Relaxed structures from a DFT study of interstitial H near the interface of Al2O3 on GaN(0001)

They can include metastable forms and reference structures, such as a clean host or a free molecule. Learned potentials proposed many of the starting structures, and made any amorphous part.

A periodic cell (Al104Ga150H9N150O158, charge +1), relaxed in HSE06:
571
Lattice="11.037 11.47 0 -11.92 11.47 0 -0.3313 -0.3754 23.6772" pbc="T T T"
N -3.619 5.5 0.043
N 0.793 10.089 0.048
N -4.06 16.971 0.043
N 0.352 21.561 0.039
N 2.525 4.006 0.074
N -0.525 4.785 0.124
N -3.182 13.931 0.112
N 8.299 13.929 0.117
N 2.084 15.481 0.073
N -0.967 16.261 0.119
N 0.335 1.69 0.196
N 4.748 6.267 0.169
N -4.52 8.556 0.152
N 6.964 8.557 0.153
N -7.577 9.367 0.186
N 3.904 9.368 0.191
N -5.385 11.644 0.232
N 6.1 11.646 0.231
N -0.108 13.159 0.198
N 4.305 17.74 0.171
N 1.68 7.065 0.262
N -1.433 7.833 0.298
N -2.324 10.892 0.287
N 9.156 10.892 0.282
N 1.241 18.536 0.255
N -1.875 19.306 0.292
Ga -8.935 10.63 0.74
Ga 2.544 10.63 0.742
Ga -6.764 12.957 0.67
Ga 4.722 12.958 0.665
Ga -9.762 13.666 0.699
Ga 1.717 13.673 0.689
Ga -4.568 15.213 0.67
Ga 6.913 15.211 0.672
Ga -7.611 15.94 0.747
Ga 3.868 15.944 0.747
Ga -1.003 3.009 0.771
Ga 1.224 5.24 0.795
Ga -1.903 6.001 0.797
Ga -4.926 6.752 0.769
Ga 3.482 7.573 0.81
Ga 0.34 8.36 0.839
Ga -5.815 9.831 0.824
Ga 5.673 9.832 0.82
Ga -0.514 11.34 0.8
Ga -3.626 12.207 0.842
Ga -1.449 14.488 0.761
Ga 0.781 16.718 0.795
Ga -2.344 17.478 0.797
Ga -5.365 18.223 0.769
Ga 3.038 19.047 0.818
Ga -0.1 19.831 0.832
Ga -0.954 22.809 0.798
Ga -2.8 9.084 0.875
Ga 8.686 9.087 0.881
Ga 7.861 12.203 0.851
N 2.111 2.205 2.672
N -0.976 2.975 2.724
N 4.305 4.493 2.712
N 1.227 5.261 2.739
N -1.867 6.013 2.749
N -4.949 6.79 2.731
N 6.53 6.791 2.731
N 3.44 7.562 2.749
N -8.939 10.626 2.707
N 2.539 10.626 2.721
N -6.738 12.917 2.663
N 4.75 12.919 2.657
N 1.673 13.683 2.66
N -1.423 14.454 2.713
N -4.526 15.204 2.674
N 6.955 15.202 2.674
N 3.866 15.965 2.712
N 0.786 16.739 2.74
N -2.309 17.491 2.75
N -0.966 22.848 2.74
N 0.354 8.336 2.786
N -2.762 9.091 2.798
N 8.725 9.096 2.805
N -5.833 9.859 2.761
N 5.655 9.86 2.757
N -0.525 11.379 2.754
N -3.639 12.171 2.769
N 7.848 12.166 2.778
N 2.995 19.037 2.756
N -0.087 19.805 2.768
Ga 3.882 9.352 3.348
Ga -8.49 12.409 3.339
Ga 2.997 12.426 3.316
Ga -0.087 13.191 3.33
Ga -6.281 14.689 3.328
Ga 5.201 14.693 3.327
Ga 0.354 1.699 3.357
Ga 2.549 3.975 3.357
Ga -0.537 4.75 3.384
Ga -3.64 5.501 3.356
Ga 4.766 6.272 3.353
Ga 1.681 7.035 3.374
Ga -1.435 7.8 3.369
Ga -4.529 8.57 3.4
Ga 6.962 8.57 3.4
Ga -7.612 9.361 3.369
Ga 0.795 10.118 3.404
Ga -2.319 10.886 3.37
Ga 9.182 10.887 3.396
Ga -5.419 11.66 3.361
Ga 6.07 11.66 3.362
Ga -3.196 13.962 3.362
Ga 8.286 13.958 3.368
Ga 2.108 15.457 3.354
Ga -0.979 16.23 3.38
Ga -4.079 16.973 3.355
Ga 4.32 17.748 3.355
Ga 1.231 18.519 3.391
Ga -1.86 19.278 3.386
Ga 0.355 21.586 3.4
N 0.348 1.694 5.317
N 2.542 3.98 5.319
N -0.535 4.751 5.342
N -3.631 5.518 5.311
N 4.761 6.29 5.31
N 1.677 7.026 5.326
N -1.435 7.799 5.323
N -4.514 8.588 5.346
N 6.973 8.586 5.344
N 3.888 9.344 5.302
N -7.612 9.357 5.322
N -2.323 10.88 5.319
N 9.187 10.883 5.344
N -5.409 11.654 5.313
N 6.078 11.654 5.315
N -8.497 12.406 5.301
N 2.994 12.434 5.278
N -0.091 13.197 5.289
N -3.179 13.942 5.323
N 8.3 13.942 5.325
N -6.277 14.695 5.291
N 5.205 14.701 5.291
N 2.1 15.459 5.316
N -0.976 16.229 5.336
N -4.07 16.988 5.309
N 4.319 17.763 5.31
N 1.225 18.514 5.34
N -1.854 19.28 5.337
N 0.344 21.577 5.344
N 0.784 10.113 5.408
Ga -4.069 3.739 5.949
Ga 4.316 4.498 5.924
Ga -4.95 6.795 5.949
Ga 6.534 6.794 5.946
Ga 3.439 7.562 5.947
Ga 0.329 8.253 5.91
Ga 2.622 10.655 5.886
Ga -0.592 11.452 5.892
Ga -6.739 12.92 5.945
Ga 4.758 12.93 5.944
Ga -4.515 15.211 5.946
Ga 3.875 15.975 5.923
Ga -0.085 -0.084 5.99
Ga 2.104 2.198 5.973
Ga -0.968 2.961 5.977
Ga 1.228 5.246 5.988
Ga -1.875 6.013 5.966
Ga -8.046 7.569 5.95
Ga -2.741 9.09 5.967
Ga 8.752 9.093 5.97
Ga -5.847 9.871 5.956
Ga 5.653 9.868 5.953
Ga -8.934 10.629 5.972
Ga -3.649 12.16 5.955
Ga 7.853 12.153 5.958
Ga 1.666 13.684 5.965
Ga -1.417 14.454 5.973
Ga 0.785 16.736 5.985
Ga -2.309 17.501 5.962
Ga -0.094 19.793 5.985
N 2.097 2.203 7.935
N -0.957 2.954 7.939
N -4.061 3.742 7.899
N 4.312 4.513 7.869
N -1.865 6.028 7.92
N -4.933 6.815 7.894
N 6.541 6.814 7.891
N -8.049 7.573 7.9
N 3.422 7.578 7.901
N 0.345 8.303 7.906
N -2.705 9.092 7.921
N -5.843 9.882 7.904
N 5.631 9.88 7.902
Ga 0.777 10.134 7.946
N -8.943 10.629 7.921
N 2.576 10.648 7.866
N -11.992 11.375 7.947
N -0.561 11.429 7.876
N -3.627 12.14 7.91
N 7.854 12.141 7.911
N -6.745 12.922 7.892
N 4.733 12.922 7.894
N 1.656 13.667 7.931
N -1.399 14.426 7.936
N -4.506 15.21 7.896
N 3.872 15.982 7.868
N -2.312 17.492 7.913
N -0.092 19.782 7.939
N -3.153 20.561 7.921
N 1.217 5.268 7.962
N 0.778 16.729 7.957
Ga -2.739 2.453 8.537
Ga 2.573 3.977 8.544
Ga -6.707 6.301 8.489
Ga 4.773 6.297 8.487
Ga -4.501 8.617 8.514
Ga 6.984 8.614 8.51
Ga -7.613 9.364 8.537
Ga 3.873 9.357 8.539
Ga 6.076 11.673 8.548
Ga -3.183 13.926 8.533
Ga -6.285 14.704 8.5
Ga 5.197 14.71 8.5
Ga 2.132 15.454 8.543
Ga 0.35 1.669 8.628
Ga -0.573 4.746 8.583
Ga -3.634 5.529 8.558
Ga 1.684 7.052 8.586
Ga -1.418 7.79 8.598
Ga -10.686 10.083 8.611
Ga -2.298 10.878 8.574
Ga 9.198 10.88 8.574
Ga -5.412 11.673 8.552
Ga -8.497 12.401 8.581
Ga 2.987 12.417 8.591
Ga -0.089 13.161 8.632
Ga -1.014 16.225 8.577
Ga -4.075 16.998 8.553
Ga 1.238 18.527 8.573
Ga -1.851 19.259 8.582
H 0.951 9.71 9.886
N -6.69 6.318 10.412
N 4.784 6.32 10.41
N -4.478 8.67 10.446
N 6.996 8.663 10.441
N -6.285 14.724 10.425
N 5.191 14.726 10.423
N -2.737 2.455 10.473
N 2.605 3.973 10.505
N -3.665 5.531 10.519
N -7.619 9.375 10.477
N 3.853 9.377 10.479
N -2.239 10.878 10.518
N 9.222 10.885 10.521
N -5.425 11.719 10.5
N 6.05 11.714 10.494
N -8.517 12.394 10.535
N 2.956 12.385 10.546
N -3.173 13.923 10.468
N 2.161 15.44 10.505
N -4.102 17 10.515
N -1.845 19.22 10.535
N 0.348 1.635 10.624
N -0.601 4.74 10.558
N 1.693 7.024 10.572
N -1.397 7.744 10.553
N -10.671 10.016 10.575
N -0.09 13.092 10.629
N -1.04 16.211 10.55
N 1.262 18.497 10.557
N 0.835 9.954 10.862
Ga 1.227 5.199 11.017
Ga -4.525 15.187 11.046
Ga 0.785 16.687 11.005
Ga -1.004 2.922 11.145
Ga -4.087 3.715 11.051
Ga 4.383 4.553 11.07
Ga -4.962 6.873 11.073
Ga 6.519 6.867 11.067
Ga -7.983 7.588 11.082
Ga 3.496 7.581 11.091
Ga -2.698 9.105 11.101
Ga -5.844 9.923 11.062
Ga 5.649 9.918 11.054
Ga -1.445 14.401 11.143
Ga 3.939 16.026 11.073
Ga -3.138 20.577 11.088
Ga 2.126 2.208 11.202
Ga -8.936 10.611 11.207
Ga -3.635 12.144 11.162
Ga 7.846 12.141 11.164
Ga -6.77 12.991 11.163
Ga 4.722 12.994 11.16
Ga 1.687 13.686 11.221
Ga -1.952 6.004 11.28
Ga 2.612 10.625 11.293
Ga -11.983 11.268 11.293
Ga -0.531 11.288 11.349
Ga -2.382 17.49 11.271
Ga -0.097 19.705 11.251
Ga 0.318 8.135 11.38
H -3.564 12.089 12.7
H 7.874 12.103 12.704
O 1.089 5.026 12.848
O -4.873 7.402 12.832
O 6.6 7.39 12.828
O 0.652 16.505 12.835
O -7.579 7.51 12.88
O 3.894 7.507 12.888
O -2.373 8.967 12.928
O -6.143 10 12.876
O 5.34 9.987 12.868
O -7.124 13.407 12.934
O 4.379 13.398 12.926
O -4.603 14.832 12.866
O 6.873 14.845 12.872
O -7.148 16.242 12.915
O 4.317 16.241 12.921
O -2.834 20.436 12.917
O 1.84 2.454 13.039
O -1.088 2.998 13.081
O -2.434 6.14 13.141
O -0.245 10.735 13.137
O -8.918 10.835 13.091
O 1.392 13.933 13.059
O -1.53 14.476 13.075
O -2.88 17.605 13.131
O -0.682 22.184 13.091
O 0.229 7.824 13.243
O 2.587 10.853 13.152
O -0.209 19.327 13.159
Al -3.319 7.683 13.674
Al -6.315 14.769 13.744
Al 5.154 14.77 13.745
Al -3.762 19.146 13.662
Al 0.508 3.572 13.792
Al -6.171 8.388 13.806
Al 5.317 8.373 13.808
Al 0.052 15.076 13.794
Al -2.762 2.904 13.888
Al 4.049 6.067 13.915
Al -7.313 10.894 13.942
Al -3.203 14.373 13.889
Al 3.594 17.548 13.913
Al 0.397 17.854 13.94
Al 0.847 6.343 13.994
Al 4.206 10.878 13.954
Al -0.904 9.218 14.116
Al -1.342 20.682 14.067
Al -10.345 11.139 14.309
Al 1.138 11.158 14.361
Al -9.073 13.864 14.522
Al 2.366 13.886 14.566
O -3.266 12.798 14.747
O -0.294 5.209 14.845
O 2.457 6.178 14.764
O 6.981 8.621 14.846
O 8.205 12.802 14.751
O -0.732 16.707 14.821
O 1.994 17.673 14.752
Al -2.143 5.737 14.926
O -4.503 8.628 14.855
Al -2.581 17.21 14.916
O -7.218 9.422 14.974
O 4.288 9.415 14.983
O -6.386 11.944 15.009
O 5.074 11.955 15.021
O -7.791 15.049 15
O 3.67 15.051 15.008
O -6.385 6.867 15.052
O 5.101 6.862 15.055
O -1.847 7.629 15.116
O -2.276 19.097 15.099
O 0.421 0.783 15.182
O -2.52 4.024 15.181
O -2.036 10.253 15.237
O 9.448 10.257 15.213
O -8.871 12.211 15.215
O -0.033 12.264 15.208
O -5.255 14.447 15.218
O 6.205 14.45 15.225
O -2.945 15.492 15.18
O 0.266 21.095 15.231
O 0.706 9.632 15.257
O 2.569 12.244 15.267
O 1.366 3.136 15.35
Al -1.783 11.981 15.388
Al 9.706 11.984 15.368
O 0.885 14.633 15.369
Al -4.896 12.644 15.589
Al 6.575 12.648 15.592
O -3.949 5.949 15.674
O -4.387 17.414 15.663
Al 7.972 9.642 15.933
Al -3.519 9.643 15.951
Al -4.977 7.328 16.126
Al 6.514 7.327 16.126
Al -4.023 4.225 16.292
Al -4.457 15.695 16.289
Al 2.444 6.496 16.507
O 7.248 11.09 16.545
Al -7.419 12.311 16.498
Al 4.047 12.321 16.514
Al 1.983 17.965 16.502
Al 0.632 1.987 16.638
Al -0.15 5.086 16.647
O -4.22 11.101 16.558
Al -0.595 16.536 16.627
Al -7.408 9.16 16.662
Al 4.085 9.162 16.671
Al 0.17 13.453 16.659
Al -7.578 15.422 16.73
Al 3.901 15.43 16.736
O -1.15 1.48 16.825
O 0.753 6.541 16.838
O -8.892 8.22 16.838
O 2.605 8.219 16.842
Al 0.973 9.06 16.9
O -1.609 12.93 16.852
O 0.306 17.975 16.876
Al 0.531 20.562 16.886
O -1.742 5.83 16.97
Al -1.876 7.611 17.037
O -2.184 17.294 16.958
Al -2.3 19.077 17.021
O -3.519 8.282 17.093
O 7.974 8.279 17.077
O -5.772 12.91 17.2
O 5.706 12.907 17.207
O -8.108 13.831 17.29
O 3.372 13.843 17.308
O 3.224 5.209 17.418
O -6.156 8.053 17.35
O 5.335 8.051 17.355
O -0.719 8.894 17.448
O -6.002 15.986 17.368
O 5.477 15.988 17.377
O 2.785 16.689 17.413
O -1.155 20.37 17.435
O 0.032 3.58 17.512
O -7.501 10.755 17.46
O 3.978 10.756 17.466
O -0.446 15.038 17.522
O -2.974 3.825 17.774
O -3.419 15.297 17.775
Al -1.937 2.454 18.028
Al -2.377 13.933 18.044
Al -4.78 11.838 18.077
Al 6.699 11.823 18.068
O -10.42 12.873 18.13
O 1.052 12.873 18.141
O 1.544 9.843 18.479
O -9.933 9.854 18.471
Al -2.419 5.356 18.706
O 8.051 12.641 18.745
Al -2.859 16.833 18.7
O -3.436 12.655 18.768
O -1.79 7.215 19.011
Al -8.621 13.793 18.98
Al 2.859 13.798 18.997
O -2.226 18.685 18.996
Al -6.414 7.684 19.067
Al 5.069 7.681 19.07
Al -1.207 9.312 19.126
Al -1.647 20.784 19.114
Al 1.087 11.445 19.209
Al -10.391 11.45 19.206
Al -6.031 16.11 19.196
Al 5.446 16.113 19.204
O -5.576 10.796 19.251
O 5.904 10.791 19.251
O -0.635 11.025 19.32
O -1.077 22.499 19.308
Al 0.309 3.469 19.382
O 2.137 3.678 19.37
Al 2.926 5.322 19.379
O -6.835 6.016 19.421
O 4.644 6.015 19.421
O 1.661 6.644 19.447
O -7.741 8.816 19.425
O 3.74 8.813 19.429
O -2.797 10.123 19.375
O 8.682 10.12 19.371
Al -7.394 10.653 19.359
Al 4.087 10.652 19.364
Al -0.136 14.94 19.391
O 1.692 15.155 19.366
Al 2.481 16.799 19.376
O -0.929 2.206 19.494
O -0.773 4.961 19.454
O -1.371 13.674 19.511
O -1.221 16.429 19.465
O 1.223 18.118 19.455
O -8.532 12.073 19.601
O 2.946 12.07 19.604
O -3.946 5.203 19.712
Al 1.935 8.446 19.659
Al -2.064 11.975 19.688
Al 9.415 11.975 19.683
O -7.114 14.748 19.675
O 4.367 14.749 19.686
O -4.39 16.677 19.707
Al 1.491 19.921 19.651
Al -0.208 6.667 19.826
Al -0.646 18.139 19.818
O -4.992 8.105 19.946
O 6.49 8.102 19.948
Al -4.371 9.694 19.875
Al 7.111 9.69 19.876
O 0.105 8.501 20.092
O -0.337 19.975 20.08
O -10.344 11.19 21.136
O 1.137 11.183 21.142
O 0.531 3.622 21.311
O 3.041 5.144 21.305
O -7.508 10.623 21.323
O 3.972 10.621 21.326
O 0.09 15.095 21.314
O 2.602 16.614 21.304
O -2.604 12.102 21.42
O 8.874 12.105 21.414
O -5.191 13.568 21.351
O 6.289 13.57 21.356
O 2.033 8.646 21.477
O -9.448 8.653 21.469
O -8.516 13.755 21.55
O 2.957 13.755 21.547
O -6.118 16.247 21.537
O 5.361 16.251 21.539
O -2.52 3.86 21.59
O -0.703 6.316 21.564
O -4.239 9.759 21.643
O 7.24 9.759 21.643
Al -6.683 14.417 21.558
Al 4.797 14.42 21.562
O -2.963 15.332 21.588
O -1.141 17.795 21.559
Al -3.88 5.132 21.654
O -3.463 6.923 21.733
O -6.655 7.646 21.747
Al -8.76 11.927 21.675
Al 2.719 11.925 21.675
Al -4.322 16.603 21.651
O -3.902 18.393 21.73
O -1.893 20.736 21.748
O 4.825 7.645 21.75
O -1.452 9.263 21.755
Al 0.473 9.591 21.771
Al 0.03 21.066 21.767
Al 2.233 3.644 21.855
Al -0.874 4.517 21.917
Al -4.853 8.071 21.89
Al 6.629 8.07 21.893
Al -3.579 13.61 21.902
Al 7.902 13.608 21.908
Al 1.791 15.119 21.857
Al -1.317 15.995 21.909
Al 4.476 5.898 21.984
Al -7.823 9.006 22.007
Al 3.659 9.005 22.01
Al 4.033 17.371 21.986
Al -1.855 7.526 22.148
Al -2.716 10.478 22.142
Al 8.764 10.48 22.14
Al -2.295 19 22.144
H -0.019 1.295 22.854
H 1.339 6.72 22.921
H -5.683 11.237 22.89
H 5.808 11.24 22.89
H -0.466 12.758 22.856
H 0.906 18.19 22.914
N -8.83 11.984 23.652
N 2.651 11.984 23.654
N -6.663 14.338 23.655
N 4.816 14.34 23.653
